Relaxed structures from a DFT study of B on Si's site next to a vacancy of Si in SiC (P63mc)

They can include metastable forms and reference structures, such as a clean host or a free molecule. Learned potentials proposed many of the starting structures, and made any amorphous part.

A periodic cell (BC80Si78, charge -3, net moment 2 μB), relaxed in HSE06:
159
Lattice="-6.1558 10.6622 0 7.6948 -2.6655 -10.0772 -12.3116 -5.3311 0" pbc="T T T"
Si -3.034 -5.394 -10.066
Si -1.516 -2.667 -10.067
Si -3.078 0.004 -10.076
B -7.701 2.642 -10.065
Si -4.675 2.682 -10.066
C -7.7 2.659 -8.306
C -6.156 -5.333 -8.188
C -3.078 -5.339 -8.184
C -7.694 -2.665 -8.192
C -4.613 -2.668 -8.188
C -1.534 -2.662 -8.183
C 1.538 -2.666 -8.192
C 4.617 -2.667 -8.187
C -9.235 -0.003 -8.187
C -6.154 0.001 -8.188
C -3.074 0.002 -8.185
C 0 0.002 -8.191
C 3.077 0.004 -8.188
C -10.773 2.663 -8.188
C -4.619 2.668 -8.182
C -1.544 2.668 -8.188
C 1.538 2.667 -8.189
C -3.082 5.333 -8.189
C 0.002 5.329 -8.184
C -6.169 5.327 -8.054
Si -4.607 -6.221 -7.561
Si -6.153 -3.555 -7.56
Si -3.064 -3.567 -7.567
Si 0.002 -3.606 -7.579
Si -7.692 -0.884 -7.561
Si -4.618 -0.885 -7.563
Si -1.538 -0.895 -7.556
Si 1.536 -0.903 -7.566
Si 4.616 -0.892 -7.56
Si -9.2 1.797 -7.595
Si -6.185 1.803 -7.599
Si -3.092 1.785 -7.56
Si -0.005 1.778 -7.562
Si 3.079 1.779 -7.559
Si -7.655 4.428 -7.614
Si 1.542 4.447 -7.558
Si -4.664 4.469 -7.584
Si -1.554 4.451 -7.564
Si -3.09 7.103 -7.565
Si 0.003 7.109 -7.56
C -7.698 -6.22 -5.665
C -9.233 -3.553 -5.668
C -6.158 -3.555 -5.665
C -3.073 -3.558 -5.668
C -10.772 -0.892 -5.661
C -7.694 -0.894 -5.665
C -4.617 -0.889 -5.666
C -1.54 -0.884 -5.657
C 1.536 -0.887 -5.67
C -12.314 1.776 -5.659
C -9.232 1.778 -5.681
C -6.164 1.785 -5.683
C -3.078 1.774 -5.661
C -0.002 1.776 -5.665
C -10.782 4.443 -5.662
C -7.72 4.422 -5.665
C -4.597 4.433 -5.653
C -1.536 4.442 -5.661
C -3.079 7.109 -5.659
C -6.155 7.132 -5.65
Si -6.162 5.328 -5.09
Si -6.161 -5.33 -5.03
Si -7.694 -2.67 -5.021
Si -4.612 -2.671 -5.039
Si -1.533 -2.667 -5.035
Si -12.311 -0.002 -5.035
Si -9.229 0.006 -5.048
Si -6.159 0.011 -5.046
Si -3.081 -0.001 -5.034
Si 0.002 -0.001 -5.032
Si 3.071 -0.002 -5.042
Si -10.768 2.665 -5.044
Si -7.7 2.67 -5.043
Si -4.622 2.671 -5.045
Si -1.542 2.665 -5.039
Si 1.539 2.659 -5.033
Si -9.231 5.321 -5.043
Si -3.083 5.327 -5.038
Si -4.622 7.999 -5.032
Si -1.545 7.998 -5.031
C -9.245 -5.336 -3.178
C -10.772 -2.679 -3.153
C -4.618 -2.673 -3.167
C -9.23 0.005 -3.166
C -6.162 0.007 -3.171
C -10.772 2.666 -3.152
C -6.158 5.333 -3.165
C -7.693 -2.676 -3.134
C -12.309 -0.003 -3.144
C -3.082 -0.003 -3.144
C 0.005 0 -3.141
C -13.853 2.672 -3.14
C -7.696 2.665 -3.147
C -4.618 2.662 -3.149
C -1.538 2.664 -3.149
C -12.323 5.335 -3.147
C -9.242 5.334 -3.147
C -3.073 5.335 -3.145
C -7.7 7.999 -3.144
C -4.609 8.003 -3.14
Si -10.748 -4.459 -2.478
Si -7.732 -4.457 -2.471
Si -12.3 -1.787 -2.51
Si -9.225 -1.779 -2.52
Si -6.148 -1.77 -2.473
Si -3.092 -1.784 -2.503
Si -13.848 0.895 -2.511
Si -10.763 0.887 -2.514
Si -7.69 0.885 -2.52
Si -4.628 0.882 -2.506
Si -1.537 0.883 -2.513
Si -15.39 3.581 -2.477
Si -12.312 3.563 -2.507
Si -9.233 3.557 -2.519
Si -6.156 3.559 -2.526
Si -3.079 3.555 -2.52
Si -10.789 6.227 -2.514
Si -7.697 6.219 -2.524
Si -4.62 6.224 -2.523
Si -6.155 8.882 -2.511
C -9.395 -1.681 -0.692
C -6.025 -1.692 -0.697
C -10.673 -4.514 -0.585
C -12.304 -1.797 -0.618
C -13.846 0.901 -0.619
C -10.766 0.899 -0.62
C -7.686 0.898 -0.627
C -4.603 0.92 -0.615
C -1.52 0.884 -0.62
C -12.299 3.549 -0.616
C -15.396 3.634 -0.585
C -9.232 3.56 -0.623
C -6.152 3.564 -0.626
C -3.07 3.565 -0.624
C -14.006 5.903 -0.645
C -10.803 6.225 -0.623
C -7.701 6.22 -0.624
C -4.614 6.229 -0.625
C -9.209 8.875 -0.613
C -6.147 8.881 -0.619
Si -13.844 -2.67 -0.002
Si -15.383 0.01 -0.006
Si -12.3 -0.006 -0.003
Si -6.15 -0.044 -0.019
Si -3.076 -0.005 -0.006
Si -16.902 2.694 -0.002
Si -13.868 2.704 -0.003
Si -7.691 2.666 -0.006
Si -4.609 2.674 -0.003
Si -18.416 5.332 -0.004
Si -9.258 5.342 -0.005
Si -6.156 5.34 -0.004
Si -10.823 8.025 -0.017
Si -7.686 8.002 -0.001

A periodic cell (BC80Si78, charge -2, net moment 3 μB), relaxed in HSE06:
159
Lattice="-6.1558 10.6622 0 7.6948 -2.6655 -10.0772 -12.3116 -5.3311 0" pbc="T T T"
C -6.153 -5.33 -8.189
C -3.078 -5.329 -8.19
C -7.693 -2.665 -8.19
C -4.616 -2.667 -8.188
C -1.539 -2.665 -8.186
C 1.54 -2.666 -8.192
C 4.617 -2.662 -8.184
C -9.236 -0.001 -8.191
C -6.151 0 -8.189
C -3.078 -0.003 -8.186
C 0 -0.001 -8.193
C 3.082 -0.001 -8.187
C -10.775 2.664 -8.19
C -7.704 2.662 -8.182
C -4.605 2.667 -8.208
C -1.543 2.667 -8.207
C 1.538 2.665 -8.192
C -6.158 5.34 -8.183
C -3.077 5.325 -8.206
C 0 5.331 -8.189
Si -4.612 -6.22 -7.553
Si 0.001 -3.554 -7.554
Si -7.693 -0.885 -7.559
Si -1.539 -0.889 -7.556
Si 1.54 -0.89 -7.558
Si -9.235 1.776 -7.553
Si -6.15 1.784 -7.571
Si -3.079 1.78 -7.567
Si -0.006 1.779 -7.568
Si 3.078 1.777 -7.555
Si -7.695 4.443 -7.554
Si -4.617 4.44 -7.572
Si -1.544 4.439 -7.568
Si 1.538 4.442 -7.558
Si -3.077 7.102 -7.565
Si 0 7.109 -7.555
Si -6.153 -3.554 -7.547
Si -3.078 -3.556 -7.549
Si -4.616 -0.894 -7.547
Si 4.625 -0.883 -7.539
C -9.236 -3.552 -5.668
C -6.153 -3.551 -5.663
C -3.077 -3.556 -5.66
C -10.774 -0.889 -5.663
C -7.695 -0.887 -5.674
C -1.537 -0.889 -5.662
C 1.542 -0.887 -5.671
C -12.311 1.779 -5.661
C -9.236 1.774 -5.66
C -6.153 1.775 -5.666
C -3.077 1.773 -5.664
C -0.002 1.778 -5.668
C -10.764 4.441 -5.673
C -7.701 4.446 -5.653
C -4.616 4.444 -5.667
C -1.54 4.442 -5.666
C -6.153 7.111 -5.659
C -3.072 7.112 -5.664
C -7.676 -6.204 -5.64
C -4.616 -0.904 -5.649
Si -9.218 -5.319 -5.012
Si -6.127 -5.305 -4.982
Si -10.771 -2.668 -5.036
Si -7.694 -2.678 -5.026
Si -4.617 -2.693 -4.988
Si -1.541 -2.668 -5.033
Si -9.231 -0.004 -5.033
Si -6.155 -0.01 -5.032
Si -3.082 -0.008 -5.034
Si 0.004 -0.001 -5.036
Si -13.844 2.681 -5.029
Si -10.771 2.673 -5.031
Si -7.695 2.666 -5.037
Si -4.617 2.665 -5.043
Si -1.541 2.663 -5.041
Si -9.248 5.338 -4.996
Si -6.159 5.331 -5.037
Si -3.078 5.335 -5.042
Si 0 5.333 -5.039
Si -4.613 8.003 -5.034
C -9.349 -5.384 -3.184
C -7.703 -2.533 -3.197
C -4.617 2.665 -3.15
C -1.545 2.662 -3.15
C -11.988 5.318 -3.155
C -3.075 5.339 -3.15
C -4.605 -2.785 -3.107
C -10.783 -2.662 -3.149
C -12.316 0.002 -3.149
C -9.243 0 -3.146
C -6.147 -0.019 -3.145
C -3.089 -0.019 -3.147
C -0.014 0.005 -3.147
C -13.832 2.692 -3.144
C -10.768 2.655 -3.147
C -7.701 2.666 -3.148
C -6.164 5.329 -3.148
C -9.295 5.379 -3.113
C -7.69 7.997 -3.149
C -4.613 7.99 -3.145
Si -10.76 -4.438 -2.516
Si -6.137 -1.855 -2.516
Si -12.315 -1.777 -2.52
Si -9.23 -1.795 -2.517
Si -3.104 -1.822 -2.522
Si -13.845 0.91 -2.52
Si -10.771 0.893 -2.52
Si -7.694 0.875 -2.523
Si -4.621 0.878 -2.522
Si -1.551 0.877 -2.521
Si -15.373 3.581 -2.514
Si -12.283 3.61 -2.512
Si -9.252 3.589 -2.525
Si -6.162 3.552 -2.523
Si -3.079 3.557 -2.522
B -10.747 6.217 -2.524
Si -7.728 6.217 -2.523
Si -4.624 6.22 -2.521
Si -6.154 8.887 -2.523
C -10.76 6.22 -0.745
C -10.782 -4.44 -0.621
C -12.315 -1.776 -0.624
C -9.24 -1.773 -0.623
C -6.154 -1.781 -0.623
C -13.85 0.892 -0.624
C -10.774 0.889 -0.622
C -7.695 0.885 -0.625
C -4.617 0.888 -0.624
C -1.544 0.888 -0.623
C -15.391 3.55 -0.619
C -12.307 3.551 -0.623
C -9.234 3.552 -0.626
C -6.156 3.552 -0.625
C -3.079 3.555 -0.625
C -7.691 6.221 -0.626
C -4.618 6.217 -0.625
C -9.231 8.885 -0.623
C -6.155 8.886 -0.625
C -13.857 6.22 -0.481
Si -12.288 5.353 -0.073
Si -10.77 -2.667 -0.001
Si -7.696 -2.671 -0.021
Si -15.388 0.002 -0.001
Si -12.311 0.002 0
Si -9.235 -0.003 -0.002
Si -6.156 -0.012 -0.008
Si -3.08 -0.006 -0.001
Si -0.001 0.001 -0.002
Si -13.844 2.675 -0.003
Si -10.774 2.67 -0.003
Si -7.701 2.665 -0.007
Si -4.617 2.663 0
Si -1.54 2.665 0.001
Si -15.386 5.336 -0.019
Si -9.261 5.347 -0.044
Si -6.161 5.332 -0.005
Si -10.774 7.96 -0.043
Si -7.697 7.995 -0.006
Si -4.615 7.998 -0.004

A periodic cell (BC80Si78, net moment 1 μB), relaxed in HSE06:
159
Lattice="-6.1558 10.6622 0 7.6948 -2.6655 -10.0772 -12.3116 -5.3311 0" pbc="T T T"
Si -6.152 -5.33 -10.074
Si -6.16 0.003 -10.076
Si -1.53 2.664 -10.075
Si -3.07 5.333 -10.073
Si 0.008 5.333 -10.074
Si 3.069 5.324 -10.072
C -6.163 -5.332 -8.18
C -3.08 -5.335 -8.201
C -7.696 -2.665 -8.188
C -4.617 -2.663 -8.189
C -1.538 -2.666 -8.19
C 1.541 -2.673 -8.2
C 4.618 -2.657 -8.182
C -9.24 -0.004 -8.185
C -6.156 0.002 -8.191
C -3.074 -0.002 -8.187
C -0.002 -0.001 -8.196
C 3.074 0.002 -8.192
C -10.767 2.668 -8.207
C -7.708 2.665 -8.202
C -4.606 2.66 -8.181
C -1.533 2.664 -8.186
C 1.538 2.664 -8.188
C -6.154 5.332 -8.187
C -3.074 5.33 -8.186
C 0.004 5.332 -8.182
Si -4.616 -6.221 -7.566
Si -6.154 -3.551 -7.561
Si -3.078 -3.558 -7.565
Si -0.001 -3.556 -7.562
Si -7.696 -0.884 -7.563
Si -4.615 -0.886 -7.557
Si -1.535 -0.891 -7.558
Si 1.535 -0.898 -7.582
Si -9.24 1.776 -7.56
Si -6.16 1.782 -7.569
Si -3.07 1.774 -7.552
Si 0.004 1.774 -7.555
Si 3.073 1.779 -7.558
Si -7.699 4.44 -7.568
Si -4.615 4.441 -7.56
Si -1.535 4.442 -7.555
Si -3.075 7.107 -7.56
Si 0.004 7.114 -7.561
Si 4.603 -0.88 -7.544
Si 1.537 4.436 -7.544
C -3.078 -3.555 -5.667
C -9.244 -3.547 -5.662
C -6.155 -3.547 -5.669
C -7.695 -0.879 -5.675
C -4.611 -0.886 -5.661
C -1.532 -0.89 -5.659
C 1.519 -0.913 -5.7
C -12.321 1.786 -5.659
C -9.243 1.774 -5.662
C -6.157 1.779 -5.669
C -3.072 1.775 -5.659
C 0.005 1.77 -5.661
C -10.781 4.443 -5.669
C -7.701 4.438 -5.669
C -4.616 4.44 -5.665
C -1.536 4.44 -5.661
C -6.16 7.099 -5.668
C -3.079 7.105 -5.664
C -7.735 -6.197 -5.623
C -10.778 -0.901 -5.642
Si -7.695 -2.666 -5.06
Si -6.174 -5.315 -5.048
Si -10.779 -2.683 -4.99
Si -4.613 -2.663 -5.04
Si -1.537 -2.668 -5.041
Si -12.314 0.002 -5.033
Si -9.237 -0.006 -5.034
Si -6.152 0.002 -5.042
Si -3.066 0 -5.037
Si 0.018 -0.005 -5.044
Si 3.003 0.027 -5.044
Si -10.78 2.668 -5.037
Si -7.7 2.661 -5.043
Si -4.615 2.663 -5.043
Si -1.531 2.661 -5.038
Si -9.238 5.331 -5.042
Si -6.16 5.321 -5.044
Si -3.076 5.326 -5.041
Si -4.624 7.98 -5.05
Si -1.554 8.007 -5.032
C -9.78 -5.367 -3.175
C -7.685 -2.481 -3.224
C -6.131 0.011 -3.152
C 0.123 -0.018 -3.158
C -7.699 2.656 -3.152
C -4.607 2.665 -3.153
C -1.522 2.662 -3.15
C -12.159 5.261 -3.2
C -9.221 5.333 -3.151
C -6.157 5.314 -3.154
C -3.071 5.322 -3.151
C -4.635 7.949 -3.16
C -7.682 7.999 -3.15
C -10.78 -2.761 -3.094
C -4.598 -2.656 -3.149
C -12.314 0.002 -3.144
C -9.239 -0.013 -3.147
C -3.026 0.002 -3.149
C -13.889 2.706 -3.142
C -10.78 2.664 -3.148
Si -12.293 -1.795 -2.509
Si -9.262 -1.816 -2.505
Si -6.13 -1.774 -2.515
Si -3.057 -1.772 -2.515
Si -13.86 0.897 -2.514
Si -10.774 0.884 -2.516
Si -7.691 0.876 -2.521
Si -4.586 0.894 -2.52
Si -1.468 0.899 -2.513
Si -6.156 3.541 -2.522
Si -3.065 3.546 -2.519
Si -15.464 3.554 -2.492
Si -12.332 3.553 -2.5
Si -9.237 3.554 -2.52
Si -10.752 6.243 -2.503
Si -7.682 6.218 -2.518
Si -4.618 6.188 -2.52
Si -6.132 8.875 -2.518
B -10.718 -4.328 -2.438
C -10.777 -4.422 -0.734
C -12.315 -1.771 -0.616
C -9.232 -1.776 -0.62
C -6.144 -1.778 -0.628
C -13.853 0.893 -0.622
C -10.77 0.887 -0.623
C -7.691 0.885 -0.627
C -4.606 0.889 -0.626
C -1.527 0.891 -0.627
C -12.31 3.547 -0.618
C -15.402 3.55 -0.619
C -9.233 3.554 -0.626
C -6.154 3.55 -0.627
C -3.074 3.553 -0.625
C -10.76 6.222 -0.618
C -7.688 6.22 -0.623
C -4.617 6.213 -0.625
C -9.225 8.888 -0.619
C -6.151 8.883 -0.627
C -13.844 6.209 -0.437
Si -12.285 -5.317 -0.036
Si -10.774 -2.679 -0.023
Si -7.691 -2.65 -0.011
Si -12.312 0.002 -0.001
Si -9.231 -0.003 -0.004
Si -6.149 -0.002 -0.01
Si -3.066 0.005 0
Si -10.768 2.661 0.001
Si -7.694 2.663 -0.007
Si -4.613 2.666 -0.004
Si -15.431 5.339 -0.041
Si -12.289 5.32 -0.001
Si -6.154 5.327 0
Si -3.077 5.329 0

A periodic cell (BC80Si78, charge -1), relaxed in HSE06:
159
Lattice="-6.1558 10.6622 0 7.6948 -2.6655 -10.0772 -12.3116 -5.3311 0" pbc="T T T"
Si 4.621 -2.659 -10.076
Si -1.532 2.665 -10.076
Si -3.075 5.334 -10.074
C -6.162 -5.331 -8.185
C -3.08 -5.338 -8.209
C -7.697 -2.664 -8.191
C -4.617 -2.665 -8.192
C -1.539 -2.666 -8.19
C 1.538 -2.664 -8.19
C 4.614 -2.659 -8.182
C -9.241 -0.003 -8.189
C -6.155 0.001 -8.193
C -3.075 -0.002 -8.187
C -0.002 0 -8.191
C 3.073 0.003 -8.189
C -10.773 2.667 -8.207
C -7.71 2.666 -8.206
C -4.609 2.662 -8.185
C -1.537 2.665 -8.187
C 1.536 2.664 -8.189
C -6.156 5.336 -8.187
C -3.077 5.334 -8.186
C 0 5.332 -8.185
Si -4.615 -6.223 -7.571
Si -6.156 -3.553 -7.563
Si -3.078 -3.562 -7.568
Si -0.001 -3.552 -7.556
Si -7.698 -0.884 -7.566
Si -4.617 -0.888 -7.559
Si 1.535 -0.886 -7.554
Si -9.241 1.778 -7.565
Si -6.164 1.783 -7.574
Si -3.074 1.775 -7.553
Si 3.073 1.778 -7.554
Si -7.7 4.439 -7.572
Si -4.618 4.443 -7.562
Si -1.538 4.444 -7.555
Si -3.079 7.112 -7.554
Si 0.002 7.114 -7.561
Si -1.535 -0.889 -7.549
Si 4.607 -0.88 -7.543
Si 0.001 1.775 -7.55
Si 1.536 4.437 -7.547
C -3.076 -3.554 -5.668
C -9.24 -3.547 -5.667
C -6.154 -3.549 -5.67
C -7.695 -0.88 -5.678
C -4.614 -0.887 -5.663
C -1.531 -0.883 -5.652
C 1.531 -0.886 -5.668
C -12.317 1.782 -5.661
C -9.24 1.772 -5.665
C -6.158 1.779 -5.672
C -3.077 1.777 -5.661
C -0.002 1.776 -5.661
C -10.77 4.441 -5.675
C -7.696 4.441 -5.67
C -4.617 4.444 -5.665
C -1.541 4.444 -5.662
C -6.156 7.11 -5.662
C -3.08 7.113 -5.66
C -7.715 -6.202 -5.637
C -10.778 -0.901 -5.648
Si -6.164 -5.322 -5.051
Si -7.699 -2.669 -5.06
Si -9.263 -5.299 -4.993
Si -10.778 -2.687 -4.991
Si -4.615 -2.665 -5.041
Si -1.536 -2.66 -5.036
Si -12.312 0 -5.034
Si -9.239 -0.009 -5.036
Si -6.157 0.001 -5.044
Si -3.072 0.001 -5.034
Si 0.014 0.012 -4.996
Si -13.857 2.679 -5.03
Si -10.776 2.666 -5.04
Si -7.7 2.662 -5.045
Si -4.618 2.666 -5.043
Si -1.536 2.665 -5.034
Si -9.233 5.331 -5.043
Si -6.157 5.331 -5.043
Si -3.078 5.335 -5.039
Si -4.619 8.005 -5.033
C -7.691 -2.494 -3.224
C -6.146 0.007 -3.153
C -7.699 2.656 -3.153
C -4.616 2.669 -3.153
C -1.544 2.669 -3.15
C -12.133 5.246 -3.21
C -9.211 5.334 -3.151
C -6.153 5.327 -3.153
C -3.079 5.334 -3.15
C -9.56 -5.334 -3.147
C -10.791 -2.782 -3.107
C -4.603 -2.659 -3.149
C -12.315 -0.009 -3.146
C -9.244 -0.024 -3.148
C -3.065 0.006 -3.147
C 0.066 0.052 -3.113
C -13.869 2.689 -3.142
C -10.77 2.655 -3.149
C -7.683 8.01 -3.148
C -4.624 7.989 -3.149
B -10.805 -4.438 -2.517
Si -12.295 -1.814 -2.521
Si -9.275 -1.845 -2.515
Si -6.14 -1.781 -2.515
Si -3.065 -1.767 -2.518
Si -13.855 0.895 -2.518
Si -10.774 0.874 -2.521
Si -7.701 0.87 -2.523
Si -4.606 0.893 -2.52
Si -1.503 0.892 -2.52
Si -12.321 3.545 -2.508
Si -6.159 3.549 -2.522
Si -15.419 3.599 -2.504
Si -9.234 3.553 -2.522
Si -3.074 3.556 -2.521
Si -10.749 6.237 -2.508
Si -7.679 6.23 -2.52
Si -4.618 6.221 -2.521
Si -6.137 8.927 -2.522
C -10.789 -4.442 -0.744
C -12.318 -1.778 -0.624
C -9.238 -1.783 -0.626
C -6.15 -1.776 -0.625
C -13.852 0.89 -0.624
C -10.773 0.884 -0.625
C -7.697 0.884 -0.626
C -4.617 0.891 -0.624
C -1.544 0.893 -0.624
C -15.397 3.546 -0.619
C -12.308 3.545 -0.621
C -9.234 3.553 -0.625
C -6.159 3.552 -0.626
C -3.081 3.556 -0.625
C -10.762 6.223 -0.62
C -7.691 6.222 -0.624
C -4.62 6.217 -0.625
C -9.231 8.889 -0.62
C -6.157 8.885 -0.626
C -13.851 6.207 -0.443
Si -15.438 5.339 -0.059
Si -12.292 -5.315 -0.04
Si -10.778 -2.701 -0.041
Si -7.698 -2.654 -0.014
Si -12.314 -0.006 -0.006
Si -9.236 -0.01 -0.006
Si -6.155 0.001 -0.003
Si -13.857 2.668 -0.003
Si -10.77 2.659 0
Si -7.696 2.662 -0.002
Si -4.618 2.667 0
Si -1.54 2.664 -0.002
Si -12.296 5.32 -0.009
Si -6.156 5.33 0
Si -3.08 5.332 -0.002
Si -7.689 8.002 0
Si -4.624 7.997 -0.003

A periodic cell (BC80Si78, charge -1, net moment 2 μB), relaxed in HSE06:
159
Lattice="-6.1558 10.6622 0 7.6948 -2.6655 -10.0772 -12.3116 -5.3311 0" pbc="T T T"
Si -3.076 -5.332 -10.075
C -6.153 -5.33 -8.191
C -3.078 -5.33 -8.189
C -7.692 -2.664 -8.193
C -4.614 -2.667 -8.19
C -1.538 -2.666 -8.188
C 1.541 -2.668 -8.194
C 4.619 -2.662 -8.186
C -9.236 0 -8.193
C -6.15 0 -8.189
C -3.077 -0.004 -8.185
C 0 -0.001 -8.195
C 3.083 -0.001 -8.188
C -10.774 2.665 -8.19
C -7.7 2.663 -8.182
C -4.601 2.666 -8.2
C -1.542 2.667 -8.207
C 1.539 2.665 -8.193
C -6.157 5.337 -8.181
C -3.076 5.325 -8.205
C 0.001 5.331 -8.189
Si -4.614 -6.219 -7.556
Si -6.151 -3.553 -7.557
Si -3.077 -3.555 -7.551
Si 0.002 -3.553 -7.555
Si -7.692 -0.883 -7.565
Si -1.538 -0.89 -7.558
Si 1.538 -0.891 -7.567
Si -9.236 1.776 -7.554
Si -6.147 1.782 -7.568
Si -3.073 1.777 -7.562
Si -0.005 1.779 -7.57
Si 3.078 1.778 -7.563
Si -7.696 4.444 -7.552
Si -4.613 4.44 -7.568
Si -1.542 4.439 -7.567
Si 1.538 4.441 -7.56
Si -3.076 7.102 -7.566
Si 0 7.107 -7.557
Si -4.614 -0.894 -7.548
Si 4.626 -0.884 -7.548
C -9.233 -3.552 -5.671
C -3.077 -3.556 -5.661
C -6.151 -3.547 -5.669
C -10.773 -0.889 -5.664
C -7.694 -0.879 -5.679
C -1.538 -0.89 -5.663
C 1.537 -0.892 -5.678
C -12.311 1.778 -5.662
C -9.237 1.776 -5.661
C -6.153 1.777 -5.666
C -3.076 1.773 -5.663
C 0 1.777 -5.669
C -10.768 4.444 -5.668
C -7.704 4.447 -5.653
C -4.616 4.444 -5.666
C -1.539 4.441 -5.667
C -6.154 7.109 -5.661
C -3.072 7.112 -5.665
C -7.675 -6.206 -5.644
C -4.616 -0.903 -5.649
Si -9.225 -5.327 -5.051
Si -7.69 -2.668 -5.054
Si -6.134 -5.299 -5.006
Si -4.613 -2.689 -4.992
Si -1.541 -2.668 -5.036
Si -9.232 -0.001 -5.039
Si -6.152 -0.005 -5.036
Si -3.08 -0.008 -5.035
Si 0.002 -0.002 -5.042
Si -13.843 2.676 -5.034
Si -10.773 2.671 -5.035
Si -7.696 2.667 -5.038
Si -4.616 2.666 -5.042
Si -1.54 2.663 -5.042
Si 1.54 2.664 -5.041
Si -9.249 5.341 -5.001
Si -6.161 5.33 -5.038
Si -3.077 5.334 -5.043
Si -0.001 5.332 -5.041
Si -4.615 7.997 -5.04
C -9.397 -5.426 -3.218
C -10.779 -2.664 -3.151
C -7.689 -2.491 -3.221
C -12.314 0 -3.151
C -9.24 0.003 -3.15
C -0.012 0 -3.152
C -10.771 2.662 -3.15
C -4.616 2.667 -3.151
C -1.543 2.661 -3.151
C -11.986 5.327 -3.151
C -3.077 5.338 -3.151
C -7.692 7.996 -3.151
C -4.62 7.983 -3.15
C -4.604 -2.783 -3.106
C -6.145 -0.011 -3.148
C -3.086 -0.019 -3.148
C -13.832 2.689 -3.145
C -7.703 2.669 -3.149
C -6.173 5.328 -3.15
C -9.311 5.376 -3.116
Si -10.781 -4.432 -2.512
Si -12.316 -1.777 -2.52
Si -9.24 -1.785 -2.513
Si -6.118 -1.832 -2.515
Si -3.099 -1.818 -2.52
Si -13.845 0.902 -2.52
Si -10.774 0.892 -2.519
Si -7.692 0.881 -2.522
Si -4.616 0.883 -2.522
Si -1.552 0.878 -2.521
Si -15.381 3.545 -2.512
Si -12.29 3.594 -2.499
Si -9.252 3.587 -2.522
Si -6.163 3.552 -2.523
Si -3.078 3.557 -2.522
B -10.758 6.238 -2.508
Si -7.734 6.219 -2.522
Si -4.629 6.213 -2.522
Si -6.158 8.882 -2.523
C -10.759 6.221 -0.743
C -10.777 -4.441 -0.623
C -12.312 -1.777 -0.625
C -9.236 -1.777 -0.624
C -6.15 -1.779 -0.625
C -13.848 0.89 -0.625
C -10.772 0.887 -0.624
C -7.694 0.885 -0.626
C -4.615 0.888 -0.626
C -1.541 0.888 -0.625
C -15.389 3.546 -0.623
C -12.305 3.549 -0.618
C -9.234 3.552 -0.626
C -6.155 3.551 -0.626
C -3.077 3.555 -0.627
C -7.692 6.221 -0.627
C -4.618 6.216 -0.626
C -9.23 8.885 -0.623
C -6.155 8.885 -0.626
C -13.842 6.213 -0.44
Si -12.266 5.342 -0.05
Si -7.689 -2.655 -0.01
Si -12.31 0.001 -0.001
Si -9.233 -0.001 -0.002
Si -6.153 -0.008 -0.009
Si -3.079 -0.005 -0.002
Si -0.002 -0.001 -0.002
Si -13.842 2.67 0.001
Si -10.768 2.666 0
Si -7.699 2.665 -0.008
Si -4.616 2.663 -0.003
Si -1.539 2.664 -0.002
Si -15.397 5.323 -0.009
Si -9.256 5.345 -0.041
Si -6.161 5.331 -0.007
Si -3.077 5.332 -0.004
Si -10.769 7.964 -0.038
Si -7.697 7.994 -0.005
Si -4.618 7.994 -0.005
